Relaxed crystal structures

RhSbS (P213), relaxed in r2SCAN+D4:
{"group": "P2_13", "cell": {"a": 6.046}, "sites": [["Rh", "4a", 0.2615, 0.2615, 0.2615], ["Sb", "4a", 0.6293, 0.6293, 0.6293], ["S", "4a", 0.8675, 0.8675, 0.8675]]}

IrSbSe (P213), relaxed in r2SCAN+D4:
{"group": "P2_13", "cell": {"a": 6.207}, "sites": [["Ir", "4a", 0.2544, 0.2544, 0.2544], ["Sb", "4a", 0.6259, 0.6259, 0.6259], ["Se", "4a", 0.8703, 0.8703, 0.8703]]}

BiSb3F20 (C2), relaxed in r2SCAN+D4:
{"group": "C2", "cell": {"a": 9.477, "b": 14.136, "c": 4.992, "beta": 98.99}, "sites": [["Bi", "2a", 0, 0.0011, 0], ["Sb", "2a", 0, 0.4194, 0], ["Sb", "4c", 0.2415, 0.7152, 0.2425], ["F", "4c", 0.1099, 0.4043, 0.3375], ["F", "4c", 0.1181, 0.3091, 0.8873], ["F", "4c", 0.1194, 0.0237, 0.3496], ["F", "4c", 0.1223, 0.1225, 0.88], ["F", "4c", 0.1248, 0.5034, 0.874], ["F", "4c", 0.1314, 0.6178, 0.3478], ["F", "4c", 0.1324, 0.2166, 0.4334], ["F", "4c", 0.1312, 0.9172, 0.8469], ["F", "4c", 0.1363, 0.8176, 0.336], ["F", "4c", 0.1504, 0.7154, 0.8855]]}

Sb4Cl13F7 (P1), relaxed in r2SCAN+D4:
{"group": "P1", "cell": {"a": 7.329, "b": 9.713, "c": 9.914, "alpha": 83.92, "beta": 69.64, "gamma": 69.39}, "sites": [["Sb", "1a", 0, 0, 0], ["Sb", "1a", 0.1049, 0.4606, 0.3324], ["Sb", "1a", 0.3275, 0.556, 0.8986], ["Sb", "1a", 0.8595, 0.9073, 0.4345], ["Cl", "1a", 0.0123, 0.4243, 0.5766], ["Cl", "1a", 0.1106, 0.0389, 0.7564], ["Cl", "1a", 0.2623, 0.2212, 0.2503], ["Cl", "1a", 0.4295, 0.6363, 0.6665], ["Cl", "1a", 0.5121, 0.3077, 0.8654], ["Cl", "1a", 0.5487, 0.6185, 0.9785], ["Cl", "1a", 0.5618, 0.8946, 0.4143], ["Cl", "1a", 0.7021, 0.956, 0.0189], ["Cl", "1a", 0.7462, 0.1579, 0.4692], ["Cl", "1a", 0.786, 0.504, 0.3101], ["Cl", "1a", 0.8097, 0.83, 0.6676], ["Cl", "1a", 0.8479, 0.2378, 0.0864], ["Cl", "1a", 1.0247, 0.5378, 0.8946], ["F", "1a", 0.1336, 0.7763, 0.9668], ["F", "1a", 0.1374, 0.8868, 0.3964], ["F", "1a", 0.1869, 0.531, 0.1237], ["F", "1a", 0.2555, 0.9791, 0.0173], ["F", "1a", 0.3521, 0.4856, 0.3222], ["F", "1a", 0.9484, 0.9275, 0.2122], ["F", "1a", 0.9968, 0.6884, 0.3654]]}

Sb2Cl7F3 (C2), relaxed in r2SCAN+D4:
{"group": "C2", "cell": {"a": 18.19, "b": 7.543, "c": 12.818, "beta": 133.84}, "sites": [["Sb", "4c", 0.0488, 0, 0.271], ["Sb", "4c", 0.2168, 0.0645, 0.1631], ["Cl", "4c", 0.0399, 0.7152, 0.1966], ["Cl", "4c", 0.041, 0.3053, 0.2732], ["Cl", "4c", 0.0576, 0.9522, 0.6931], ["Cl", "4c", 0.1394, 0.5629, 0.5927], ["Cl", "4c", 0.2059, 0.9734, 0.5041], ["Cl", "4c", 0.1804, 0.3642, 0.1383], ["Cl", "4c", 0.2105, 0.5636, 0.9281], ["F", "4c", 0.0749, 0.0412, 0.9549], ["F", "4c", 0.1247, 0.0507, 0.2028], ["F", "4c", 0.2032, 0.8168, 0.1556]]}
